Relaxed structures from a DFT study of Ni at the coincidence interface of Cu(111) with Ta-terminated WC-type TaN(0001)

They can include metastable forms and reference structures, such as a clean host or a free molecule. Learned potentials proposed many of the starting structures, and made any amorphous part.

A slab (Cu84N27NiTa36, net moment 1.5 μB), relaxed in r2SCAN with the first 30 atoms held:
148
Lattice="7.5849 4.3791 0 -7.5849 4.3791 0 0 0 36.35" pbc="T T F"
N 2.486 1.462 13.709
N -0.051 2.927 13.709
N 5.006 2.927 13.709
N -2.579 4.377 13.709
N 2.478 4.377 13.709
N 7.534 4.377 13.709
N -0.042 5.842 13.709
N 5.014 5.842 13.709
N 2.478 7.306 13.709
Ta -0.865 1.463 15.178
Ta -3.431 2.9 15.178
Ta 1.625 2.899 15.178
Ta -5.961 4.404 15.178
Ta -0.904 4.404 15.178
Ta 4.153 4.404 15.178
Ta -3.393 5.842 15.178
Ta 1.663 5.842 15.178
Ta -0.903 7.279 15.178
Cu -1.906 1.466 17.493
Cu 0.795 1.462 17.453
Cu -5.442 3.501 17.493
Cu -0.385 3.501 17.493
Cu 4.671 3.501 17.493
Cu -2.908 3.8 17.493
Cu 2.148 3.8 17.493
Cu -4.435 5.845 17.493
Cu -1.733 5.841 17.453
Cu 0.622 5.845 17.493
Cu 3.323 5.841 17.453
Cu -0.38 8.179 17.493
Ni 7.537 4.382 4.685
Ta -0.899 1.477 6.483
Ta -3.419 2.922 6.507
Ta 1.64 2.926 6.494
Ta -5.93 4.382 6.483
Ta -0.891 4.382 6.507
Ta 4.161 4.382 6.494
Ta -3.419 5.841 6.507
Ta 1.64 5.837 6.494
Ta -0.899 7.286 6.483
N 2.486 1.468 7.974
N -0.046 2.93 7.974
N 5.001 2.92 7.974
N -2.576 4.382 7.974
N 2.48 4.382 7.956
N 7.537 4.382 7.955
N -0.046 5.834 7.974
N 5.001 5.844 7.974
N 2.486 7.296 7.974
Ta -0.89 1.462 9.384
Ta -3.419 2.921 9.39
Ta 1.638 2.922 9.385
Ta -5.948 4.382 9.384
Ta -0.89 4.382 9.39
Ta 4.166 4.382 9.385
Ta -3.419 5.842 9.39
Ta 1.638 5.842 9.385
Ta -0.89 7.302 9.384
N 2.48 1.462 10.838
N -0.047 2.921 10.838
N 5.009 2.923 10.838
N -2.576 4.382 10.842
N 2.48 4.381 10.837
N 7.537 4.381 10.834
N -0.047 5.842 10.837
N 5.009 5.841 10.837
N 2.479 7.301 10.838
Ta -0.891 1.462 12.283
Ta -3.419 2.922 12.285
Ta 1.638 2.922 12.284
Ta -5.947 4.381 12.283
Ta -0.89 4.381 12.285
Ta 4.166 4.381 12.284
Ta -3.419 5.841 12.285
Ta 1.638 5.841 12.284
Ta -0.89 7.302 12.283
Cu -0.482 0.771 19.571
Cu -4.22 2.917 19.571
Cu -1.732 2.923 19.564
Cu 0.837 2.917 19.571
Cu 3.325 2.923 19.564
Cu -5.549 5.081 19.572
Cu -3.01 5.15 19.571
Cu -0.492 5.081 19.572
Cu 2.046 5.15 19.571
Cu 4.565 5.081 19.572
Cu -1.692 7.296 19.571
Cu 0.797 7.302 19.564
Cu -2.991 2.187 21.637
Cu -0.464 2.2 21.637
Cu 2.066 2.187 21.637
Cu -6.796 4.381 21.638
Cu -4.26 4.384 21.633
Cu -1.74 4.381 21.638
Cu 0.796 4.384 21.633
Cu 3.317 4.381 21.638
Cu 5.853 4.384 21.633
Cu -2.992 6.579 21.637
Cu -0.462 6.566 21.637
Cu 2.065 6.579 21.637
Cu -1.729 1.463 23.701
Cu 0.797 1.463 23.7
Cu -5.523 3.655 23.702
Cu -2.996 3.652 23.702
Cu -0.467 3.655 23.702
Cu 2.06 3.652 23.702
Cu 4.59 3.655 23.702
Cu -4.258 5.842 23.701
Cu -1.731 5.843 23.7
Cu 0.799 5.842 23.701
Cu 3.326 5.843 23.7
Cu -0.468 8.031 23.702
Cu -0.465 0.735 25.767
Cu -4.258 2.924 25.767
Cu -1.729 2.924 25.766
Cu 0.799 2.924 25.767
Cu 3.327 2.924 25.766
Cu -5.522 5.114 25.767
Cu -2.993 5.114 25.767
Cu -0.465 5.114 25.767
Cu 2.063 5.114 25.767
Cu 4.591 5.114 25.767
Cu -1.729 7.303 25.767
Cu 0.799 7.303 25.766
Cu -2.99 2.196 27.826
Cu -0.461 2.196 27.826
Cu 2.067 2.196 27.826
Cu -6.782 4.386 27.826
Cu -4.254 4.386 27.825
Cu -1.726 4.386 27.826
Cu 0.802 4.386 27.825
Cu 3.331 4.386 27.826
Cu 5.859 4.386 27.825
Cu -2.989 6.575 27.826
Cu -0.462 6.576 27.826
Cu 2.067 6.575 27.826
Cu -1.726 1.466 29.867
Cu 0.802 1.466 29.868
Cu -5.519 3.656 29.867
Cu -2.991 3.656 29.867
Cu -0.462 3.656 29.867
Cu 2.066 3.656 29.867
Cu 4.595 3.656 29.867
Cu -4.255 5.845 29.867
Cu -1.726 5.845 29.868
Cu 0.802 5.845 29.867
Cu 3.33 5.845 29.868
Cu -0.463 8.035 29.867

A slab (Cu84N27NiTa36, net moment 1.7 μB), relaxed in r2SCAN with the first 30 atoms held:
148
Lattice="7.5849 4.3791 0 -7.5849 4.3791 0 0 0 36.35" pbc="T T F"
N 2.486 1.462 13.709
N -0.051 2.927 13.709
N 5.006 2.927 13.709
N -2.579 4.377 13.709
N 2.478 4.377 13.709
N 7.534 4.377 13.709
N -0.042 5.842 13.709
N 5.014 5.842 13.709
N 2.478 7.306 13.709
Ta -0.865 1.463 15.178
Ta -3.431 2.9 15.178
Ta 1.625 2.899 15.178
Ta -5.961 4.404 15.178
Ta -0.904 4.404 15.178
Ta 4.153 4.404 15.178
Ta -3.393 5.842 15.178
Ta 1.663 5.842 15.178
Ta -0.903 7.279 15.178
Cu -1.906 1.466 17.493
Cu 0.795 1.462 17.453
Cu -5.442 3.501 17.493
Cu -0.385 3.501 17.493
Cu 4.671 3.501 17.493
Cu -2.908 3.8 17.493
Cu 2.148 3.8 17.493
Cu -4.435 5.845 17.493
Cu -1.733 5.841 17.453
Cu 0.622 5.845 17.493
Cu 3.323 5.841 17.453
Cu -0.38 8.179 17.493
Ni -4.261 4.391 4.692
Ta -0.893 1.459 6.512
Ta -3.4 2.89 6.478
Ta 1.632 2.932 6.493
Ta -5.985 4.382 6.478
Ta -0.879 4.382 6.493
Ta 4.17 4.382 6.512
Ta 1.632 5.832 6.493
Ta -3.399 5.875 6.479
Ta -0.892 7.305 6.512
N 2.478 1.467 7.958
N -0.047 2.924 7.97
N 5.017 2.936 7.981
N -2.571 4.382 7.958
N 2.479 4.382 7.97
N 7.522 4.382 7.98
N -0.047 5.84 7.97
N 5.016 5.829 7.98
N 2.478 7.297 7.959
Ta -0.89 1.463 9.393
Ta -3.419 2.922 9.38
Ta 1.639 2.921 9.386
Ta -5.947 4.382 9.381
Ta -0.892 4.382 9.386
Ta 4.165 4.382 9.393
Ta -3.419 5.841 9.381
Ta 1.638 5.843 9.387
Ta -0.89 7.301 9.393
N 2.481 1.462 10.833
N -0.047 2.923 10.839
N 5.008 2.921 10.839
N -2.577 4.382 10.833
N 2.48 4.381 10.839
N 7.538 4.382 10.839
N -0.047 5.841 10.839
N 5.009 5.843 10.839
N 2.481 7.302 10.833
Ta -0.891 1.462 12.286
Ta -3.419 2.923 12.282
Ta 1.638 2.922 12.284
Ta -5.946 4.381 12.282
Ta -0.89 4.381 12.284
Ta 4.166 4.381 12.286
Ta -3.419 5.841 12.282
Ta 1.638 5.841 12.284
Ta -0.89 7.301 12.286
Cu -0.482 0.771 19.571
Cu -4.22 2.917 19.571
Cu -1.731 2.923 19.564
Cu 0.837 2.917 19.571
Cu 3.325 2.923 19.564
Cu -5.549 5.081 19.571
Cu -0.492 5.081 19.571
Cu 4.565 5.081 19.571
Cu -3.01 5.15 19.571
Cu 2.046 5.15 19.571
Cu -1.692 7.296 19.571
Cu 0.797 7.302 19.564
Cu -2.991 2.187 21.637
Cu -0.463 2.2 21.636
Cu 2.066 2.187 21.637
Cu -6.796 4.381 21.637
Cu -4.26 4.384 21.633
Cu -1.74 4.381 21.637
Cu 0.797 4.384 21.633
Cu 3.317 4.381 21.637
Cu 5.853 4.384 21.633
Cu -2.992 6.58 21.636
Cu -0.462 6.566 21.637
Cu 2.065 6.58 21.636
Cu -1.729 1.463 23.701
Cu 0.798 1.464 23.7
Cu -5.523 3.655 23.702
Cu -2.996 3.653 23.702
Cu -0.466 3.655 23.702
Cu 2.061 3.653 23.702
Cu 4.59 3.655 23.702
Cu -4.257 5.843 23.701
Cu -1.73 5.843 23.7
Cu 0.799 5.843 23.701
Cu 3.326 5.843 23.7
Cu -0.468 8.032 23.702
Cu -0.464 0.735 25.766
Cu -4.257 2.925 25.767
Cu -1.729 2.924 25.766
Cu 0.799 2.925 25.767
Cu 3.328 2.924 25.766
Cu -5.521 5.115 25.766
Cu -2.993 5.114 25.766
Cu -0.465 5.115 25.766
Cu 2.064 5.114 25.766
Cu 4.592 5.114 25.766
Cu -1.729 7.304 25.767
Cu 0.8 7.304 25.766
Cu -2.99 2.197 27.826
Cu -0.461 2.197 27.826
Cu 2.067 2.197 27.826
Cu -6.782 4.386 27.825
Cu -4.254 4.387 27.825
Cu -1.725 4.386 27.825
Cu 0.803 4.387 27.825
Cu 3.331 4.386 27.825
Cu 5.86 4.387 27.825
Cu -2.989 6.576 27.826
Cu -0.461 6.576 27.826
Cu 2.068 6.576 27.826
Cu -1.726 1.467 29.866
Cu 0.803 1.466 29.867
Cu -5.518 3.656 29.866
Cu -2.99 3.656 29.866
Cu -0.461 3.656 29.866
Cu 2.066 3.656 29.866
Cu 4.595 3.656 29.866
Cu -4.254 5.846 29.866
Cu -1.726 5.845 29.867
Cu 0.803 5.846 29.866
Cu 3.331 5.845 29.867
Cu -0.462 8.035 29.866

A slab (Cu83N27NiTa36), relaxed in r2SCAN with the first 30 atoms held:
147
Lattice="7.5849 4.3791 0 -7.5849 4.3791 0 0 0 36.35" pbc="T T F"
N 2.486 1.462 13.709
N -0.051 2.927 13.709
N 5.006 2.927 13.709
N -2.579 4.377 13.709
N 2.478 4.377 13.709
N 7.534 4.377 13.709
N -0.042 5.842 13.709
N 5.014 5.842 13.709
N 2.478 7.306 13.709
Ta -0.865 1.463 15.178
Ta -3.431 2.9 15.178
Ta 1.625 2.899 15.178
Ta -5.961 4.404 15.178
Ta -0.904 4.404 15.178
Ta 4.153 4.404 15.178
Ta -3.393 5.842 15.178
Ta 1.663 5.842 15.178
Ta -0.903 7.279 15.178
Cu -1.906 1.466 17.493
Cu 0.795 1.462 17.453
Cu -5.442 3.501 17.493
Cu -0.385 3.501 17.493
Cu 4.671 3.501 17.493
Cu -2.908 3.8 17.493
Cu 2.148 3.8 17.493
Cu -4.435 5.845 17.493
Cu -1.733 5.841 17.453
Cu 0.622 5.845 17.493
Cu 3.323 5.841 17.453
Cu -0.38 8.179 17.493
Ta -0.891 1.462 6.5
Ta -3.419 2.922 6.5
Ta 1.638 2.922 6.5
Ta -5.947 4.382 6.5
Ta -0.89 4.382 6.5
Ta 4.166 4.382 6.5
Ta -3.419 5.841 6.5
Ta 1.638 5.841 6.5
Ta -0.89 7.301 6.5
N 2.481 1.462 7.971
N -0.048 2.922 7.971
N 5.009 2.922 7.971
N -2.576 4.382 7.971
N 2.48 4.382 7.971
N 7.537 4.382 7.971
N -0.048 5.842 7.971
N 5.009 5.842 7.971
N 2.48 7.301 7.971
Ta -0.891 1.462 9.386
Ta -3.419 2.922 9.386
Ta 1.638 2.922 9.386
Ta -5.947 4.382 9.386
Ta -0.89 4.382 9.386
Ta 4.166 4.382 9.386
Ta -3.419 5.841 9.386
Ta 1.638 5.841 9.386
Ta -0.89 7.301 9.386
N 2.481 1.462 10.837
N -0.048 2.922 10.837
N 5.009 2.922 10.837
N -2.576 4.382 10.837
N 2.48 4.381 10.837
N 7.537 4.381 10.837
N -0.047 5.842 10.837
N 5.009 5.841 10.837
N 2.48 7.301 10.837
Ta -0.891 1.462 12.284
Ta -3.419 2.922 12.284
Ta 1.638 2.922 12.284
Ta -5.947 4.381 12.284
Ta -0.89 4.381 12.284
Ta 4.166 4.381 12.284
Ta -3.419 5.841 12.284
Ta 1.638 5.841 12.284
Ta -0.89 7.301 12.284
Cu -0.485 0.77 19.571
Cu -4.223 2.916 19.571
Cu -1.734 2.922 19.564
Cu 0.834 2.916 19.571
Cu 3.322 2.922 19.564
Cu -5.551 5.081 19.571
Cu -3.013 5.149 19.57
Cu -0.495 5.081 19.571
Cu 2.043 5.149 19.571
Cu 4.562 5.081 19.571
Cu -1.695 7.295 19.571
Cu 0.794 7.302 19.564
Cu -2.996 2.186 21.637
Cu -0.468 2.199 21.637
Cu 2.061 2.186 21.637
Cu -6.801 4.38 21.638
Cu -4.265 4.383 21.633
Cu -1.745 4.38 21.638
Cu 0.792 4.383 21.633
Cu 3.312 4.38 21.638
Cu 5.848 4.383 21.633
Cu -2.997 6.578 21.637
Cu -0.468 6.565 21.637
Cu 2.06 6.579 21.637
Cu -1.735 1.462 23.7
Cu 0.793 1.462 23.701
Cu -5.529 3.654 23.703
Cu -3.002 3.652 23.702
Cu -0.473 3.654 23.701
Cu 2.054 3.652 23.701
Cu 4.584 3.654 23.701
Cu -4.264 5.841 23.701
Cu -1.738 5.841 23.701
Cu 0.793 5.841 23.7
Cu 3.32 5.844 23.702
Cu -0.474 8.031 23.701
Cu -0.47 0.734 25.765
Cu -4.264 2.932 25.772
Cu -1.734 2.923 25.763
Cu 0.794 2.924 25.765
Cu 3.321 2.925 25.763
Cu -5.521 5.11 25.771
Cu -3.007 5.11 25.772
Cu -0.473 5.113 25.765
Cu 2.057 5.116 25.765
Cu 4.585 5.116 25.765
Cu -1.737 7.303 25.765
Cu 0.791 7.302 25.763
Cu -3.006 2.203 27.818
Cu -0.473 2.196 27.821
Cu 2.061 2.186 27.818
Cu -6.782 4.385 27.818
Ni -4.265 4.384 27.822
Cu -1.746 4.385 27.818
Cu 0.793 4.386 27.82
Cu 3.321 4.382 27.82
Cu 5.85 4.385 27.821
Cu -3.003 6.565 27.819
Cu -0.47 6.575 27.821
Cu 2.063 6.582 27.819
Cu -5.525 3.656 29.842
Cu -3.007 3.657 29.84
Cu -4.266 5.838 29.841
Cu -1.739 1.466 29.86
Cu 0.787 1.467 29.86
Cu -0.475 3.655 29.859
Cu 2.056 3.652 29.859
Cu 4.583 3.652 29.86
Cu -1.732 5.846 29.86
Cu 0.793 5.845 29.86
Cu 3.32 5.838 29.86
Cu -0.471 8.034 29.86

A slab (Cu83N27NiTa36, net moment 1.5 μB), relaxed in r2SCAN with the first 30 atoms held:
147
Lattice="7.5849 4.3791 0 -7.5849 4.3791 0 0 0 36.35" pbc="T T F"
N 2.486 1.462 13.709
N -0.051 2.927 13.709
N 5.006 2.927 13.709
N -2.579 4.377 13.709
N 2.478 4.377 13.709
N 7.534 4.377 13.709
N -0.042 5.842 13.709
N 5.014 5.842 13.709
N 2.478 7.306 13.709
Ta -0.865 1.463 15.178
Ta -3.431 2.9 15.178
Ta 1.625 2.899 15.178
Ta -5.961 4.404 15.178
Ta -0.904 4.404 15.178
Ta 4.153 4.404 15.178
Ta -3.393 5.842 15.178
Ta 1.663 5.842 15.178
Ta -0.903 7.279 15.178
Cu -1.906 1.466 17.493
Cu 0.795 1.462 17.453
Cu -5.442 3.501 17.493
Cu -0.385 3.501 17.493
Cu 4.671 3.501 17.493
Cu -2.908 3.8 17.493
Cu 2.148 3.8 17.493
Cu -4.435 5.845 17.493
Cu -1.733 5.841 17.453
Cu 0.622 5.845 17.493
Cu 3.323 5.841 17.453
Cu -0.38 8.179 17.493
Ni 2.481 4.381 4.685
Ta -0.89 1.462 6.507
Ta -3.417 2.926 6.494
Ta 1.629 2.907 6.483
Ta -5.947 4.382 6.507
Ta -0.895 4.382 6.494
Ta 4.183 4.382 6.483
Ta -3.416 5.837 6.494
Ta 1.629 5.856 6.483
Ta -0.891 7.301 6.507
N 2.482 1.455 7.974
N -0.055 2.92 7.974
N 5.015 2.917 7.974
N -2.576 4.382 7.956
N 2.48 4.382 7.956
N 7.537 4.382 7.974
N -0.055 5.844 7.974
N 5.015 5.847 7.974
N 2.482 7.309 7.974
Ta -0.891 1.463 9.39
Ta -3.419 2.922 9.385
Ta 1.638 2.923 9.384
Ta -5.946 4.382 9.39
Ta -0.89 4.382 9.385
Ta 4.165 4.382 9.384
Ta -3.419 5.842 9.385
Ta 1.638 5.841 9.384
Ta -0.891 7.3 9.39
N 2.481 1.463 10.838
N -0.047 2.923 10.838
N 5.008 2.922 10.838
N -2.576 4.382 10.837
N 2.48 4.381 10.834
N 7.537 4.381 10.842
N -0.047 5.841 10.837
N 5.008 5.842 10.837
N 2.481 7.301 10.837
Ta -0.891 1.462 12.285
Ta -3.418 2.922 12.284
Ta 1.638 2.922 12.283
Ta -5.947 4.381 12.285
Ta -0.89 4.381 12.284
Ta 4.166 4.381 12.283
Ta -3.419 5.841 12.284
Ta 1.638 5.841 12.283
Ta -0.89 7.301 12.285
Cu -0.483 0.77 19.571
Cu -4.221 2.916 19.57
Cu -1.733 2.923 19.563
Cu 0.835 2.916 19.572
Cu 3.324 2.923 19.564
Cu -5.549 5.081 19.572
Cu -3.01 5.149 19.57
Cu -0.492 5.081 19.572
Cu 2.045 5.15 19.572
Cu 4.563 5.081 19.573
Cu -1.693 7.295 19.57
Cu 0.796 7.303 19.563
Cu -2.993 2.186 21.636
Cu -0.466 2.2 21.637
Cu 2.065 2.187 21.64
Cu -6.798 4.382 21.637
Cu -4.261 4.385 21.633
Cu -1.74 4.379 21.637
Cu 0.796 4.383 21.635
Cu 3.315 4.38 21.64
Cu 5.852 4.382 21.632
Cu -2.993 6.579 21.637
Cu -0.462 6.565 21.637
Cu 2.063 6.58 21.637
Cu -1.734 1.461 23.698
Cu 0.795 1.465 23.702
Cu -5.525 3.658 23.699
Cu -2.997 3.651 23.7
Cu -0.467 3.652 23.704
Cu 2.059 3.652 23.71
Cu 4.587 3.653 23.704
Cu -4.258 5.843 23.704
Cu -1.729 5.841 23.696
Cu 0.8 5.842 23.703
Cu 3.323 5.842 23.702
Cu -0.47 8.031 23.7
Cu -0.469 0.736 25.762
Cu -4.261 2.927 25.762
Cu -1.731 2.92 25.762
Cu 0.801 2.926 25.777
Cu 3.325 2.925 25.776
Cu -5.522 5.123 25.766
Cu -2.99 5.115 25.762
Cu -0.459 5.11 25.766
Cu 2.063 5.112 25.777
Cu 4.585 5.111 25.767
Cu -1.729 7.299 25.762
Cu 0.802 7.306 25.762
Cu -2.993 2.193 27.813
Cu -0.455 2.2 27.823
Cu -6.783 4.387 27.812
Cu -4.259 4.388 27.812
Cu -1.725 4.385 27.812
Cu 5.854 4.387 27.812
Cu -3.001 6.579 27.823
Cu -0.464 6.572 27.812
Cu 2.065 6.565 27.823
Cu 2.065 2.219 27.862
Cu 0.821 4.374 27.862
Cu 3.309 4.373 27.861
Cu 0.786 1.445 29.834
Cu -0.49 3.654 29.833
Cu 4.616 3.653 29.833
Cu -4.244 5.825 29.835
Cu 0.788 5.867 29.834
Cu 3.338 5.866 29.834
Cu -1.732 1.464 29.861
Cu -5.521 3.658 29.861
Cu -2.994 3.655 29.867
Cu -1.727 5.843 29.862
Cu -0.465 8.034 29.867

A slab (Cu83N27NiTa36), relaxed in r2SCAN with the first 30 atoms held:
147
Lattice="7.5849 4.3791 0 -7.5849 4.3791 0 0 0 36.35" pbc="T T F"
N 2.486 1.462 13.709
N -0.051 2.927 13.709
N 5.006 2.927 13.709
N -2.579 4.377 13.709
N 2.478 4.377 13.709
N 7.534 4.377 13.709
N -0.042 5.842 13.709
N 5.014 5.842 13.709
N 2.478 7.306 13.709
Ta -0.865 1.463 15.178
Ta -3.431 2.9 15.178
Ta 1.625 2.899 15.178
Ta -5.961 4.404 15.178
Ta -0.904 4.404 15.178
Ta 4.153 4.404 15.178
Ta -3.393 5.842 15.178
Ta 1.663 5.842 15.178
Ta -0.903 7.279 15.178
Cu -1.906 1.466 17.493
Cu 0.795 1.462 17.453
Cu -5.442 3.501 17.493
Cu -0.385 3.501 17.493
Cu 4.671 3.501 17.493
Cu -2.908 3.8 17.493
Cu 2.148 3.8 17.493
Cu -4.435 5.845 17.493
Cu -1.733 5.841 17.453
Cu 0.622 5.845 17.493
Cu 3.323 5.841 17.453
Cu -0.38 8.179 17.493
Ta -0.891 1.462 6.5
Ta -3.419 2.922 6.5
Ta 1.638 2.922 6.5
Ta -5.947 4.382 6.5
Ta -0.89 4.382 6.5
Ta 4.166 4.382 6.5
Ta -3.419 5.841 6.5
Ta 1.638 5.841 6.5
Ta -0.89 7.301 6.5
N 2.481 1.462 7.971
N -0.048 2.922 7.971
N 5.009 2.922 7.971
N -2.576 4.382 7.971
N 2.48 4.382 7.971
N 7.537 4.382 7.971
N -0.048 5.842 7.971
N 5.009 5.842 7.971
N 2.48 7.301 7.971
Ta -0.891 1.462 9.386
Ta -3.419 2.922 9.386
Ta 1.638 2.922 9.386
Ta -5.947 4.382 9.386
Ta -0.89 4.382 9.386
Ta 4.166 4.382 9.386
Ta -3.419 5.841 9.386
Ta 1.638 5.841 9.386
Ta -0.89 7.301 9.386
N 2.481 1.462 10.837
N -0.048 2.922 10.837
N 5.009 2.922 10.837
N -2.576 4.382 10.837
N 2.48 4.381 10.837
N 7.537 4.381 10.837
N -0.047 5.842 10.837
N 5.009 5.841 10.837
N 2.48 7.301 10.837
Ta -0.891 1.462 12.284
Ta -3.419 2.922 12.284
Ta 1.638 2.922 12.284
Ta -5.947 4.381 12.284
Ta -0.89 4.381 12.284
Ta 4.166 4.381 12.284
Ta -3.419 5.841 12.284
Ta 1.638 5.841 12.284
Ta -0.89 7.301 12.284
Cu -0.482 0.77 19.571
Cu -4.221 2.916 19.571
Cu -1.732 2.923 19.564
Cu 0.836 2.916 19.571
Cu 3.324 2.923 19.563
Cu -5.549 5.081 19.572
Cu -3.011 5.15 19.571
Cu -0.493 5.081 19.572
Cu 2.046 5.149 19.57
Cu 4.564 5.081 19.571
Cu -1.693 7.295 19.571
Cu 0.796 7.302 19.564
Cu -2.991 2.186 21.638
Cu -0.464 2.2 21.637
Cu 2.065 2.186 21.637
Cu -6.797 4.38 21.638
Cu -4.261 4.382 21.633
Cu -1.741 4.381 21.638
Cu 0.795 4.383 21.633
Cu 3.316 4.381 21.637
Cu 5.852 4.383 21.634
Cu -2.993 6.579 21.637
Cu -0.464 6.566 21.638
Cu 2.064 6.579 21.637
Cu -1.73 1.463 23.703
Cu 0.796 1.461 23.7
Cu -5.524 3.653 23.704
Cu -2.998 3.652 23.704
Cu -0.469 3.655 23.702
Cu 2.059 3.652 23.698
Cu 4.59 3.655 23.701
Cu -4.259 5.84 23.7
Cu -1.733 5.843 23.702
Cu 0.797 5.842 23.7
Cu 3.326 5.843 23.699
Cu -0.469 8.031 23.704
Cu -0.464 0.735 25.77
Cu -4.257 2.924 25.77
Cu -1.728 2.924 25.77
Cu 0.798 2.924 25.76
Cu 3.329 2.924 25.759
Cu -5.521 5.115 25.769
Cu -2.993 5.114 25.77
Cu -0.465 5.115 25.768
Cu 2.064 5.116 25.759
Cu 4.592 5.115 25.768
Cu -1.73 7.305 25.77
Cu 0.799 7.303 25.77
Cu -2.994 2.194 27.831
Cu -0.463 2.196 27.828
Cu 2.064 2.199 27.818
Cu -6.784 4.387 27.83
Cu -4.256 4.387 27.83
Cu -1.726 4.384 27.83
Cu 0.803 4.384 27.818
Cu 3.326 4.383 27.817
Cu 5.855 4.385 27.83
Cu -2.993 6.575 27.828
Cu -0.463 6.574 27.831
Cu 2.065 6.573 27.828
Ni 2.063 3.654 29.79
Cu -1.726 1.467 29.869
Cu 0.81 1.479 29.87
Cu -5.522 3.65 29.869
Cu -2.994 3.654 29.866
Cu -0.447 3.656 29.869
Cu 4.573 3.657 29.869
Cu -1.733 5.845 29.87
Cu 0.806 5.827 29.869
Cu 3.32 5.827 29.87
Cu -4.269 5.858 29.87
Cu -0.466 8.033 29.866
